Relaxed surfaces of InCd7Na12 (Cm)

Miller indices refer to the conventional cell with roughly a = 12.0 Å, b = 12.0 Å, c = 7.8 Å, beta = 90.0°. A slab's termination, or an adsorbate's site, needn't be the most stable one. Unless it was free, the lattice is the bulk crystal's, which may come from another functional.

A (11-1) slab (14 Cd, 2 In and 24 Na atoms), relaxed in r2SCAN+rVV10 with the first 16 atoms held:
40
Lattice="8.51 0 0 -0.05 11.5708 0 0 0 24.7784" pbc="T T F"
Na 1.814 3.99 10.733
Na 2.385 9.773 10.734
Na -0.002 0.882 10.929
Na 4.236 6.658 10.94
Cd 5.232 11.33 11.233
Cd 7.459 5.563 11.262
Na 5.432 3.089 11.584
Na 7.264 8.868 11.581
Na 3.046 1.318 13.194
Na 1.157 7.111 13.209
Cd 3.215 4.646 13.52
Cd 0.986 10.44 13.518
Na 8.491 3.547 13.823
Na 4.226 9.325 13.828
Na 6.683 0.43 14.032
Na 6.061 6.216 14.03
Na 3.021 7.698 7.439
Na 1.182 1.901 7.455
Cd 1.118 5.097 7.835
Cd 3.086 10.899 7.833
Na 4.23 3.982 8.103
Na -0.023 9.768 8.14
Na 5.987 0.92 8.164
Na 6.747 6.72 8.186
In 7.425 3.644 9.072
Cd 5.26 9.416 9.081
Cd 3.223 1.303 9.895
Cd 1.01 7.064 9.899
Cd 5.282 3.113 14.857
In 7.436 8.953 14.937
Cd 1.053 0.766 15.685
Cd 3.177 6.559 15.678
Na 4.296 0.439 16.641
Na 2.495 3.483 16.558
Na 8.455 6.242 16.614
Na 1.72 9.281 16.586
Cd 5.343 5.076 16.93
Cd 7.35 10.935 16.993
Na 7.293 2.512 17.34
Na 5.396 8.288 17.336

A (111) slab (14 Cd, 2 In and 24 Na atoms), relaxed in r2SCAN+rVV10 with the first 16 atoms held:
40
Lattice="8.51 0 0 0.0041 11.6046 0 0 0 24.7315" pbc="T T F"
Na 6.706 4.911 10.726
Na 6.111 10.712 10.726
Na 0.021 1.782 10.932
Na 4.286 7.596 10.923
Cd 3.252 0.668 11.224
Cd 1.039 6.476 11.219
Na 3.069 4.006 11.545
Na 1.207 9.822 11.554
Na 5.455 2.261 13.184
Na 7.314 8.061 13.177
Cd 5.288 5.572 13.503
In 7.491 11.406 13.522
Na 0.004 4.457 13.816
Na 4.276 10.265 13.81
Na 1.837 1.342 14.015
Na 2.435 7.146 14.013
Na 7.334 2.828 7.419
Na 5.486 8.633 7.418
Cd 5.416 0.23 7.837
In 7.453 6.044 7.766
Na 4.326 4.899 8.124
Na 0.01 10.681 8.133
Na 2.548 1.834 8.201
Na 1.784 7.646 8.16
Cd 1.085 4.571 9.046
Cd 3.246 10.343 9.07
Cd 5.329 2.212 9.897
Cd 7.497 7.989 9.867
Cd 3.225 4.037 14.841
Cd 1.047 9.856 14.862
Cd 7.433 1.689 15.717
Cd 5.305 7.477 15.659
Na 4.226 1.348 16.591
Na 5.991 4.397 16.572
Na 0.031 7.156 16.586
Na 6.758 10.191 16.553
Cd 1.079 0.198 16.941
Cd 3.126 5.988 16.909
Na 1.179 3.409 17.292
Na 3.05 9.196 17.269

A (130) slab (21 Cd, 3 In and 36 Na atoms), relaxed in r2SCAN+rVV10 with the first 23 atoms held:
60
Lattice="7.8649 0 0 0.0745 19.0045 0 0 0 26.5114" pbc="T T F"
Na 3.987 10.87 11.221
Na 0.025 4.604 11.48
Na 0.079 15.499 11.462
Na 3.995 14.639 11.749
Cd 5.43 17.549 12.305
Cd 2.565 17.55 12.302
Cd 1.513 12.77 12.374
In 6.514 12.775 12.373
Na 1.977 1.892 12.844
Na 5.909 1.887 12.843
Cd 1.467 10.031 13.29
Cd 6.471 10.014 13.296
Cd 2.515 5.236 13.367
Cd 5.381 5.234 13.366
Na 3.967 8.145 13.921
Na 7.886 7.309 14.2
Na 0.075 18.179 14.19
Na 3.987 11.946 14.439
Na 2.027 15.192 14.732
Na 5.958 15.189 14.735
Na 4.012 18.48 15.031
Na 0.03 4.104 15.272
Na 0.05 12.213 15.291
Na 4.019 3.412 7.493
Na 4.014 7.103 7.743
Na 0.052 8.053 7.662
Cd 1.498 5.272 8.554
In 6.536 5.265 8.584
Cd 2.557 9.886 8.601
Cd 5.4 9.955 8.585
Na 2.151 13.206 8.998
Na 5.873 13.231 9.02
Cd 6.461 2.549 9.531
Cd 1.462 2.566 9.486
Cd 2.555 16.414 9.595
Cd 5.446 16.422 9.599
Na 3.948 0.456 9.893
Na 0.08 18.707 10.201
Na 0.062 10.603 10.386
Na 3.972 4.402 10.627
Na 2.01 7.584 10.926
Na 5.915 7.598 10.929
Na 3.942 3.216 15.5
Cd 1.472 1.309 16.247
Cd 2.531 6.227 16.159
Cd 5.372 6.245 16.164
In 6.443 1.326 16.28
Na 2.121 9.585 16.604
Na 5.828 9.593 16.591
Cd 1.511 17.519 17
Cd 6.505 17.501 17.007
Cd 2.552 12.891 17.094
Cd 5.389 12.891 17.08
Na 4 15.711 17.927
Na 0.041 6.844 17.988
Na 7.914 14.782 17.99
Na 3.935 0.452 18.19
Na 1.98 3.791 18.295
Na 5.865 3.821 18.31
Na 0.042 0.488 19.069

A (310) slab (21 Cd, 3 In and 36 Na atoms), relaxed in r2SCAN+rVV10 with the first 23 atoms held:
60
Lattice="7.8649 0 0 0.0248 19.053 0 0 0 26.4661" pbc="T T F"
Na 3.963 6.008 11.212
Na 3.967 14.147 11.211
Na 0.03 1.364 11.454
Na 2.002 17.148 11.767
Na 5.933 17.144 11.77
Na 0.021 13.869 12.048
Na 3.946 1.079 12.315
Na 3.963 9.228 12.282
Na 0.025 10.07 12.58
Cd 1.442 7.16 13.125
Cd 6.446 7.155 13.142
Cd 2.515 11.959 13.206
Cd 5.381 11.957 13.207
Na 1.977 3.796 13.662
Na 5.909 3.797 13.666
Cd 2.515 14.706 14.119
Cd 5.381 14.708 14.121
Cd 1.463 0.457 14.185
In 6.464 0.459 14.18
Na 0.025 16.595 14.748
Na 3.943 6.533 15.012
Na 3.963 17.447 15.013
Na 0.03 12.803 15.255
Na 3.932 2.429 7.409
Na 5.905 5.703 8.206
Na 1.88 5.769 8.229
Na 0.013 2.349 8.259
Na 3.961 16.708 8.5
Na 0.042 17.624 8.54
Na 3.978 8.762 8.577
Cd 1.439 14.815 9.407
Cd 6.477 14.833 9.407
Cd 2.505 0.412 9.462
Cd 5.388 0.398 9.459
Na 1.875 11.502 9.907
Na 6.034 11.5 9.905
Cd 2.49 3.234 10.224
Cd 5.388 3.215 10.234
In 6.521 8.14 10.318
Cd 1.481 8.163 10.362
Na 7.864 5.155 11.016
Na 1.955 9.547 15.595
Na 5.939 9.544 15.603
Na 7.865 6.291 15.841
Na 3.97 12.537 16.135
Na 3.954 1.588 16.251
Na 0.007 2.336 16.583
Cd 6.471 18.291 16.866
Cd 1.479 18.366 16.865
Cd 5.365 4.441 16.999
Cd 2.495 4.458 16.977
Na 1.806 15.123 17.506
Na 6.001 15.128 17.565
Cd 2.496 7.197 17.925
Cd 5.345 7.176 17.941
Cd 1.445 11.83 17.928
In 6.51 11.851 17.953
Na 7.863 9.06 18.867
Na 3.982 10.01 18.894
Na 0.02 5.267 18.989

A (110) slab (14 Cd, 2 In and 24 Na atoms), relaxed in r2SCAN+rVV10 with the first 20 atoms held:
40
Lattice="7.8649 0 0 0.0248 8.5099 0 0 0 31.2435" pbc="T T F"
Na 0.025 6.673 11.668
Na 3.963 7.318 12.285
Cd 1.463 1.023 12.466
In 6.464 1.027 12.463
Na 1.977 4.245 13.489
Na 5.909 4.244 13.494
Cd 1.442 7.494 14.512
Cd 6.446 7.482 14.524
Na 3.938 1.211 14.681
Na 7.865 1.831 15.324
Na 3.943 6.091 15.92
Na 7.861 5.468 16.545
Cd 2.49 3.242 16.727
Cd 5.356 3.239 16.727
Na 1.952 0.017 17.758
Na 5.884 0.012 17.759
Cd 2.49 5.292 18.771
Cd 5.356 5.292 18.774
Na 7.87 3.082 18.938
Na 3.921 2.442 19.58
Na 3.94 5.803 7.29
Na 0.026 5.239 7.981
Cd 5.386 3.045 8.345
Cd 2.511 3.024 8.364
Na 2.012 0.01 9.315
Na 5.848 0.018 9.31
Cd 2.493 5.352 10.132
Cd 5.41 5.376 10.115
Na 0.024 3.078 10.508
Na 3.95 2.485 11.174
Na 7.873 6.781 20.046
Na 3.939 7.364 20.708
Cd 1.444 1.125 21.095
In 6.412 1.129 21.11
Na 1.877 4.284 21.91
Na 5.904 4.269 21.95
Cd 1.459 7.333 22.846
Cd 6.463 7.261 22.822
Na 3.92 1.005 23.194
Na 0.02 1.513 23.937

A (130) slab (21 Cd, 3 In and 36 Na atoms), relaxed in r2SCAN+rVV10 with the first 22 atoms held:
60
Lattice="7.8649 0 0 0.0745 19.0045 0 0 0 26.2703" pbc="T T F"
Na 7.865 0.817 11.239
Na 0.055 11.713 11.221
Na 3.97 10.853 11.508
Cd 1.488 8.984 12.133
In 6.489 8.989 12.131
Cd 2.54 13.764 12.061
Cd 5.405 13.763 12.064
Na 2.027 17.11 12.603
Na 5.958 17.105 12.602
Cd 1.442 6.245 13.049
Cd 5.356 1.448 13.125
Cd 2.49 1.45 13.126
Cd 6.446 6.228 13.055
Na 3.943 4.359 13.68
Na 7.915 14.393 13.949
Na 7.861 3.522 13.959
Na 3.963 8.16 14.197
Na 2.002 11.406 14.491
Na 5.933 11.403 14.494
Na 3.987 14.693 14.79
Na 0.005 0.317 15.031
Na 7.89 8.426 15.05
Na 3.971 3.29 7.442
Na 0.016 4.327 7.424
In 6.489 1.529 8.359
Cd 1.455 1.579 8.445
Cd 2.537 6.101 8.415
Cd 5.357 6.167 8.403
Na 2.124 9.414 8.767
Na 5.834 9.438 8.783
Cd 1.511 17.808 9.313
Cd 6.497 17.784 9.289
Cd 2.532 12.622 9.358
Cd 5.419 12.627 9.361
Na 3.996 15.679 9.556
Na 7.915 14.916 9.964
Na 0.032 6.823 10.158
Na 3.958 0.594 10.277
Na 1.994 3.832 10.722
Na 5.887 3.828 10.71
Na 3.957 7.128 11.096
Na 3.999 18.436 15.286
Cd 2.494 2.434 15.903
Cd 5.368 2.435 15.909
Cd 1.524 16.512 16.012
In 6.502 16.527 16.047
Na 2.061 5.828 16.335
Na 5.822 5.822 16.328
Cd 5.365 9.101 16.844
Cd 1.493 13.714 16.756
Cd 6.484 13.697 16.76
Cd 2.528 9.107 16.856
Na 3.978 11.915 17.697
Na 7.869 3.051 17.768
Na 7.891 10.984 17.757
Na 3.991 15.644 17.952
Na 2.007 18.957 18.071
Na 5.952 18.979 18.102
Na 3.908 3.227 18.559
Na 0.096 15.652 18.839

A (010) slab (21 Cd, 3 In and 36 Na atoms), relaxed in r2SCAN+rVV10:
60
Lattice="7.8649 0 0 0.0497 12.0157 0 0 0 32.887" pbc="T T F"
Na 4.115 2.909 7.635
Na 0.172 3.594 7.78
Na 0.202 11.497 7.767
Na 4.101 11.655 8.719
Cd 2.604 5.378 9.072
Cd 5.559 5.386 9.068
Cd 1.589 1.423 9.923
In 6.522 1.453 9.881
Na 0.153 7.614 10.08
Na 4.101 8.38 10.093
Cd 1.611 10.563 10.462
Cd 6.606 10.558 10.467
Na 4.042 3.206 10.892
Na 0.151 4.178 10.941
Cd 2.64 6.072 11.901
Cd 5.513 6.059 11.897
Na 4.059 0.017 12.051
Na 0.139 0.288 12.803
Na 2.137 9.12 13.36
Na 6.062 9.109 13.36
Na 6.025 3.14 13.632
Na 2.118 3.161 13.659
Na 0.152 6.202 13.879
Na 4.095 6.217 14.774
Cd 2.627 0.147 14.958
Cd 5.508 0.13 14.958
Na 0.128 1.856 16.444
Na 4.086 2.713 16.444
Cd 1.583 4.776 16.444
Cd 6.573 4.75 16.444
Cd 1.61 7.65 16.444
In 6.621 7.661 16.444
Na 4.1 9.596 16.444
Na 0.192 10.507 16.444
Cd 2.627 0.147 17.929
Cd 5.508 0.13 17.929
Na 4.095 6.217 18.113
Na 0.152 6.202 19.008
Na 2.118 3.161 19.228
Na 6.025 3.14 19.255
Na 2.137 9.12 19.527
Na 6.062 9.109 19.527
Na 0.139 0.288 20.084
Na 4.059 0.017 20.836
Cd 2.64 6.072 20.986
Cd 5.513 6.059 20.99
Na 0.151 4.178 21.946
Na 4.042 3.206 21.995
Cd 1.611 10.563 22.425
Cd 6.606 10.558 22.42
Na 0.153 7.614 22.807
Na 4.101 8.38 22.794
Cd 1.589 1.423 22.964
In 6.522 1.453 23.006
Cd 2.604 5.378 23.815
Cd 5.559 5.386 23.819
Na 4.101 11.655 24.168
Na 0.172 3.594 25.107
Na 0.202 11.497 25.12
Na 4.115 2.909 25.252

A (210) slab (28 Cd, 4 In and 48 Na atoms), relaxed in r2SCAN+rVV10 with the first 38 atoms held:
80
Lattice="7.8649 0 0 0.0497 26.9364 0 0 0 24.8225" pbc="T T F"
Cd 2.515 3.975 10.368
Cd 5.381 3.976 10.37
Na 3.987 17.673 10.464
Na 0.05 18.464 10.879
Na 0.046 22.3 10.888
Cd 1.467 15.506 11.007
Cd 6.471 15.499 11.023
Cd 1.488 8.721 11.111
In 6.489 8.723 11.106
Na 2.002 12.1 11.064
Na 5.933 12.101 11.069
Na 2.027 25.586 11.073
Na 5.958 25.582 11.075
Na 0.03 1.93 11.224
Na 0.025 5.755 11.257
Na 3.963 6.562 11.639
Cd 2.54 20.246 11.765
Cd 5.405 20.243 11.765
Na 3.946 1.526 12.036
Na 3.967 14.619 12.787
Cd 2.54 22.837 13.056
Cd 5.405 22.838 13.059
Na 3.963 9.599 13.153
Na 0.025 10.39 13.567
Na 7.886 14.226 13.577
Cd 1.442 7.432 13.696
Cd 6.446 7.424 13.712
Cd 1.463 0.647 13.8
In 6.464 0.649 13.795
Na 1.977 4.026 13.753
Na 5.909 4.027 13.758
Na 2.002 17.512 13.761
Na 5.933 17.507 13.764
Na 0.055 20.793 13.913
Na 0.05 24.617 13.945
Na 3.987 25.424 14.328
Cd 2.515 12.172 14.453
Cd 5.381 12.169 14.454
Na 3.95 3.562 7.422
Na 3.98 25.63 7.807
Cd 2.525 11.978 7.997
Cd 5.393 11.976 7.986
Na 0.063 26.523 7.974
Na 0.022 3.371 8.234
Na 0.035 14.003 8.243
Na 1.885 20.248 8.37
Na 6.01 20.255 8.361
Cd 1.45 23.609 8.407
Cd 6.486 23.624 8.426
Na 0.047 10.043 8.501
Cd 1.49 16.993 8.513
In 6.49 17.002 8.498
Na 5.944 6.641 8.564
Na 1.954 6.658 8.57
Na 3.984 14.81 8.769
Cd 2.504 1.293 9.152
Cd 5.39 1.285 9.155
Na 3.967 9.483 9.339
Na 3.967 22.661 10.094
Na 3.999 20.404 14.733
Na 3.939 6.656 15.473
Cd 2.509 14.86 15.668
Cd 5.393 14.863 15.653
Na 3.953 1.357 15.963
Na 7.866 6.115 16.294
Na 1.961 9.493 16.251
Na 5.944 9.484 16.256
Cd 6.494 25.973 16.275
Cd 1.502 26.053 16.279
Cd 1.478 19.447 16.411
In 6.54 19.436 16.425
Na 7.867 2.131 16.499
Na 6.044 22.748 16.51
Na 1.849 22.775 16.453
Na 0.033 12.769 16.563
Cd 2.489 4.172 16.825
Cd 5.364 4.172 16.836
Na 0.032 16.548 16.911
Na 4.008 17.486 17.048
Na 3.939 12.588 17.397

A (120) slab (28 Cd, 4 In and 48 Na atoms), relaxed in r2SCAN+rVV10 with the first 38 atoms held:
80
Lattice="7.8649 0 0 0.0993 26.885 0 0 0 24.8362" pbc="T T F"
Cd 1.517 25.599 10.368
Cd 6.52 25.583 10.376
Na 0.055 11.94 10.476
Na 3.963 7.324 10.894
Na 3.97 11.13 10.883
Cd 2.54 14.089 11.018
Cd 5.405 14.089 11.02
Na 1.977 4.028 11.063
Na 5.909 4.025 11.067
Na 2.027 17.479 11.08
Na 5.958 17.474 11.08
Cd 2.565 20.864 11.123
Cd 5.43 20.861 11.122
Na 3.938 0.773 11.233
Na 4.017 23.822 11.259
Na 7.936 23.033 11.655
Cd 1.488 9.368 11.766
In 6.489 9.373 11.764
Na 7.865 1.157 12.039
Na 7.915 14.98 12.797
Cd 1.442 6.786 13.061
Cd 6.446 6.771 13.069
Na 0.079 20.012 13.17
Na 3.987 15.396 13.587
Na 3.995 19.202 13.576
Cd 2.565 22.162 13.711
Cd 5.43 22.161 13.714
Cd 5.356 2.049 13.816
Cd 2.49 2.051 13.817
Na 2.002 12.1 13.757
Na 5.933 12.097 13.761
Na 5.983 25.546 13.773
Na 2.052 25.551 13.774
Na 3.963 8.845 13.927
Na 3.943 5.009 13.953
Na 7.861 4.221 14.348
Cd 1.513 17.44 14.46
In 6.514 17.445 14.458
Na 0.108 25.987 7.427
Na 7.878 3.976 7.802
Na 3.944 3.052 8.002
Cd 1.496 17.583 7.967
Cd 6.49 17.598 7.987
Na 3.982 15.574 8.286
Na 4.04 26.234 8.28
Cd 2.517 5.948 8.45
Cd 5.359 5.989 8.438
Na 2.106 9.297 8.381
Na 5.83 9.321 8.398
Cd 2.533 12.543 8.506
Cd 5.423 12.56 8.509
Na 3.989 19.534 8.529
Na 2.059 22.93 8.567
Na 5.97 22.923 8.57
Na 0.057 14.789 8.785
Cd 1.451 1.373 9.157
In 6.444 1.387 9.16
Na 7.938 20.086 9.311
Na 0.026 6.927 10.119
Na 0.043 9.199 14.723
Na 0.085 22.924 15.529
Cd 6.485 14.743 15.64
Cd 1.5 14.762 15.624
Na 7.854 1.345 16.069
Cd 2.475 3.596 16.308
Cd 5.366 3.593 16.323
Na 2.065 20.082 16.251
Na 5.931 20.112 16.269
Na 4.038 23.504 16.347
Cd 2.54 10.166 16.402
Cd 5.381 10.156 16.384
Na 2.104 6.828 16.474
Na 5.823 6.823 16.45
Na 4 16.824 16.527
Na 3.944 0.536 16.588
Na 3.986 13.081 16.81
Cd 1.519 25.403 16.89
In 6.558 25.414 16.875
Na 7.898 12.173 16.992
Na 0.093 16.983 17.379

A (310) slab (21 Cd, 3 In and 36 Na atoms), relaxed in r2SCAN+rVV10 with the first 23 atoms held:
60
Lattice="7.8649 0 0 0.0248 19.053 0 0 0 25.9098" pbc="T T F"
Na 0.03 12.803 10.898
Na 1.977 9.534 11.211
Na 5.909 9.53 11.214
Na 7.861 6.255 11.492
Na 3.938 1.614 11.725
Na 3.946 12.518 11.758
Na 7.865 2.456 12.024
Cd 2.49 4.345 12.65
Cd 1.442 18.599 12.569
Cd 6.446 18.594 12.585
Cd 5.356 4.343 12.65
Na 1.977 15.236 13.105
Na 5.909 15.237 13.11
Cd 2.49 7.093 13.562
Cd 5.356 7.094 13.565
Cd 1.463 11.896 13.629
In 6.464 11.898 13.624
Na 7.865 8.981 14.192
Na 3.938 9.833 14.456
Na 3.943 17.972 14.455
Na 7.87 5.19 14.699
Na 1.952 1.92 15.012
Na 5.884 1.916 15.015
Na 7.809 13.825 7.733
Na 5.276 16.844 7.721
Na 1.248 17.547 7.669
Na 3.939 1.134 8.04
Na 3.923 9.107 7.983
Na 0.019 10.021 8.022
Cd 6.448 7.191 8.845
Cd 2.505 11.981 8.84
Cd 1.408 7.212 8.857
Cd 5.365 11.858 8.902
Na 6.057 3.824 9.342
Na 1.883 3.92 9.332
Cd 2.535 14.823 9.423
In 6.512 0.374 9.67
Cd 5.356 14.582 9.825
Cd 1.458 0.666 9.878
Na 7.823 16.539 10.476
Na 3.939 6.488 10.641
Na 3.902 17.446 10.73
Na 7.865 17.72 15.286
Na 3.943 13.091 15.531
Na 3.943 4.919 15.579
Na 7.865 13.768 16.061
Cd 6.431 10.75 16.324
Cd 1.425 10.791 16.317
Cd 2.493 15.884 16.438
Cd 5.362 15.863 16.465
Na 1.835 7.519 16.919
Na 5.982 7.514 16.97
Cd 1.416 4.211 17.367
In 6.481 4.222 17.386
Cd 2.497 18.627 17.378
Cd 5.345 18.605 17.393
Na 3.942 10.702 18.174
Na 7.84 1.438 18.292
Na 3.953 2.386 18.325
Na 7.88 16.701 18.435

A (100) slab (14 Cd, 2 In and 24 Na atoms), relaxed in r2SCAN+rVV10 with the first 18 atoms held:
40
Lattice="7.8649 0 0 0 12.054 0 0 0 25.9291" pbc="T T F"
Na 3.938 1.697 10.817
Na 0 2.589 10.835
Cd 2.49 4.579 10.833
Cd 5.356 4.577 10.834
Cd 2.49 7.475 10.833
Cd 5.356 7.477 10.834
Na 0 9.465 10.835
Na 3.938 10.357 10.817
Cd 1.417 0 12.269
Cd 6.421 0 12.287
Na 0.005 6.027 12.511
Na 3.921 6.027 13.418
Na 1.952 3.023 13.839
Na 5.884 3.02 13.843
Na 1.952 9.031 13.839
Na 5.884 9.034 13.843
Na 3.918 0 14.257
Na 7.836 0 15.14
Na 3.955 0 7.446
Na 1.889 2.893 8.023
Na 5.904 2.939 8.026
Na 5.904 9.115 8.026
Na 1.889 9.161 8.023
Na 3.895 6.027 8.265
Na 7.862 6.027 9.132
In 6.497 0 9.32
Cd 1.468 0 9.359
Cd 1.452 6.027 15.395
In 6.411 6.027 15.39
Cd 2.475 1.433 16.762
Cd 5.333 1.432 16.81
Cd 2.475 10.621 16.762
Cd 5.333 10.622 16.81
Na 3.932 4.312 16.943
Na 3.932 7.742 16.943
Na 7.852 3.423 16.996
Na 7.852 8.631 16.996
Cd 1.463 6.027 18.322
Cd 6.453 6.027 18.326
Na 0.004 0 18.484

A (210) slab (28 Cd, 4 In and 48 Na atoms), relaxed in r2SCAN+rVV10 with the first 35 atoms held:
80
Lattice="7.8649 0 0 0.0497 26.9364 0 0 0 25.3037" pbc="T T F"
Na 3.943 6.545 10.85
Cd 2.515 14.763 11.119
Cd 5.381 14.764 11.121
Na 3.938 1.525 11.216
Na 7.865 2.316 11.63
Na 7.861 6.152 11.639
Na 1.977 9.438 11.824
Na 5.909 9.433 11.827
Na 2.002 22.889 11.816
Na 5.933 22.889 11.821
Cd 1.467 26.295 11.759
Cd 6.471 26.287 11.775
Cd 1.488 19.509 11.862
In 6.489 19.511 11.858
Na 0.03 12.718 11.976
Na 7.89 16.543 12.008
Na 3.963 17.35 12.391
Cd 2.49 4.098 12.516
Cd 5.356 4.095 12.517
Na 3.946 12.314 12.787
Na 3.967 25.408 13.538
Cd 2.49 6.689 13.808
Cd 5.356 6.69 13.81
Na 3.963 20.387 13.904
Na 7.89 21.178 14.318
Na 7.886 25.014 14.328
Cd 1.442 18.221 14.447
Na 1.952 1.363 14.513
Na 5.884 1.359 14.515
In 6.464 11.437 14.546
Na 1.977 14.815 14.504
Na 5.909 14.815 14.509
Cd 6.446 18.213 14.463
Cd 1.463 11.435 14.551
Na 7.87 4.644 14.664
Na 3.942 1.156 7.409
Na 3.951 14.357 8.174
Na 3.939 9.488 8.551
Na 0.021 10.382 8.72
Cd 2.527 22.787 8.715
Cd 5.396 22.795 8.705
Na 7.888 14.169 8.982
Na 7.905 24.805 8.964
Na 5.973 4.109 9.149
Cd 1.429 0.812 9.221
In 6.455 0.822 9.231
Na 1.868 4.092 9.155
Cd 1.414 7.465 9.162
Cd 6.453 7.494 9.174
Na 5.942 17.437 9.314
Na 1.958 17.457 9.319
Na 0.046 20.855 9.254
Na 3.98 25.497 9.739
Cd 2.508 12.082 9.903
Cd 5.394 12.075 9.904
Na 3.969 20.303 10.086
Na 7.872 8.403 14.482
Na 3.941 9.232 14.993
Cd 2.517 23.004 15.305
Cd 5.365 22.96 15.356
Na 3.942 4.245 15.478
Na 3.941 17.42 16.226
Cd 2.517 25.637 16.487
Cd 5.377 25.62 16.488
Na 3.96 12.079 16.714
Cd 6.465 9.715 16.918
Cd 1.457 9.81 16.934
Na 7.879 16.887 17.044
Na 2.03 20.334 16.996
Na 5.949 20.28 17.016
Cd 1.424 3.29 17.154
In 6.491 3.296 17.171
Na 1.738 6.598 17.184
Na 5.963 6.575 17.238
Na 7.875 12.858 17.253
Na 7.904 23.584 17.357
Cd 2.499 14.911 17.564
Cd 5.374 14.918 17.578
Na 7.842 0.423 17.667
Na 3.96 1.369 17.82

A (100) slab (14 Cd, 2 In and 24 Na atoms), relaxed in r2SCAN+rVV10 with the first 12 atoms held:
40
Lattice="7.8649 0 0 0 12.054 0 0 0 26.4143" pbc="T T F"
Cd 1.417 0 11.848
Cd 6.421 0 11.865
Na 0.005 6.027 12.09
Na 3.921 6.027 12.996
Na 1.952 3.023 13.418
Na 5.884 3.02 13.422
Na 1.952 9.031 13.418
Na 5.884 9.034 13.422
Na 3.918 0 13.836
Na 7.836 0 14.718
Cd 1.438 6.027 14.967
In 6.439 6.027 14.962
Na 1.679 2.748 7.565
Na 5.595 2.705 7.625
Na 1.679 9.306 7.565
Na 5.595 9.349 7.625
Na 3.83 6.027 7.779
Na 7.788 6.027 8.649
In 6.665 0 8.907
Cd 1.64 0 9.008
Cd 2.452 4.552 10.299
Cd 2.452 7.502 10.299
Cd 5.329 4.575 10.351
Cd 5.329 7.479 10.351
Na 3.97 1.678 10.494
Na 7.821 2.601 10.493
Na 7.821 9.453 10.493
Na 3.97 10.376 10.494
Cd 2.463 1.443 16.348
Cd 2.463 10.611 16.348
Cd 5.339 1.444 16.371
Cd 5.339 10.61 16.371
Na 3.934 4.312 16.531
Na 3.934 7.742 16.531
Na 7.846 3.424 16.6
Na 7.846 8.63 16.6
Cd 1.448 6.027 17.902
Cd 6.447 6.027 17.928
Na 7.85 0 18.007
Na 3.874 0 18.87

A (421) slab (35 Cd, 5 In and 60 Na atoms), relaxed in r2SCAN+rVV10 with the first 34 atoms held:
100
Lattice="11.6046 0 0 -4.4341 19.3149 0 0 0 27.1331" pbc="T T F"
Na -0.886 6.769 11.383
Cd 6.042 10.064 11.432
Cd -0.832 14.928 11.541
Na 10.268 3.178 11.668
Na 2.695 10.289 11.731
Na 8.061 12.85 11.66
Cd 4.085 1.751 12.1
Cd 2.19 7.196 12.492
Na -0.89 17.989 12.841
Na 7.598 5.768 12.941
Na 5.389 15.436 12.935
Cd 2.649 13.36 13.063
Na 7.151 2.191 13.214
In 7.37 18.22 13.152
Cd 0.244 9.084 13.419
Na 8.511 9.453 13.397
Na -0.43 12.213 13.391
Na 1.347 1.925 13.749
Na 3.997 4.683 13.722
Cd 0.687 5.043 13.713
Na 5.371 11.946 13.924
Cd 0.694 15.241 13.973
Cd 9.859 0.791 14.082
Na 4.921 8.356 14.209
Na 2.713 18.027 14.201
Na -2.652 15.467 14.272
Cd -1.262 6.929 14.641
Cd 8.448 12.373 15.033
Na 9.801 3.852 15.382
Na 4.476 1.299 15.476
Na 2.251 10.946 15.482
Cd -2.698 18.537 15.604
In 6.457 4.083 15.693
Na 1.804 7.369 15.755
Na 9.821 7.725 7.799
Cd -3.036 16.35 7.762
Na 4.424 5.221 7.874
Na 2.638 14.643 8.02
Na 10.298 1.976 8.149
Cd 1.789 3.163 8.147
In 6.474 7.72 8.132
Na 1.827 10.993 8.14
Na 7.273 10.927 8.394
Na 3.265 18.441 8.352
Na -1.401 13.658 8.559
Cd 6.519 18.175 8.553
Na 4.545 1.627 8.705
Cd 6.959 14.095 8.728
Cd -0.251 4.967 8.916
Cd 4.418 9.456 9.084
Na 8.047 5.069 9.189
Na 1.834 7.491 9.167
Na -0.342 17.194 9.208
Cd 5.008 15.97 9.62
Cd 7.578 2.007 9.947
Na 1.41 0.581 10.346
Na 4.481 12.77 10.316
Cd 8.075 8.315 10.447
Na -0.881 10.298 10.483
In 1.1 13.047 10.486
Cd 5.577 3.878 10.831
Na -3.553 16.31 10.833
Na 2.256 4.296 10.976
Na 4.989 6.973 10.974
Cd 1.549 19.182 11.053
Na 2.272 16.058 11.225
Na 4.872 18.843 11.255
Na 3.209 14.594 15.867
Na 5.826 17.384 15.925
Cd 6.567 14.25 16.104
Na 7.533 7.171 16.152
Na -1.316 9.83 16.159
Cd 6.965 10.252 16.316
Na 0.027 17.124 16.304
Cd -0.21 1.113 16.607
Na 1.79 3.845 16.662
Cd 4.407 5.804 16.733
Na 8.022 1.375 16.815
Na -0.498 13.499 16.841
Cd 4.968 12.118 17.215
Cd 3.073 17.476 17.486
Na -3.145 16.232 17.944
Cd 8.173 4.716 18.011
Na -0.876 6.695 18.012
Na 4.479 9.059 17.953
In 1.227 9.222 18.218
Cd 5.569 0.027 18.427
Na 7.995 12.471 18.479
Na 2.304 0.466 18.555
Cd 1.577 15.264 18.562
Na 5.227 3.204 18.699
Na 4.823 15.039 18.778
Na 10.733 3.166 19.024
Cd 6.083 6.413 18.971
Cd -0.87 10.884 19.027
Na 2.241 12.147 19.076
Na 5.431 18.819 19.122
Na 8.123 8.903 19.247
Na 2.666 6.475 19.352
Cd -0.458 17.086 19.391
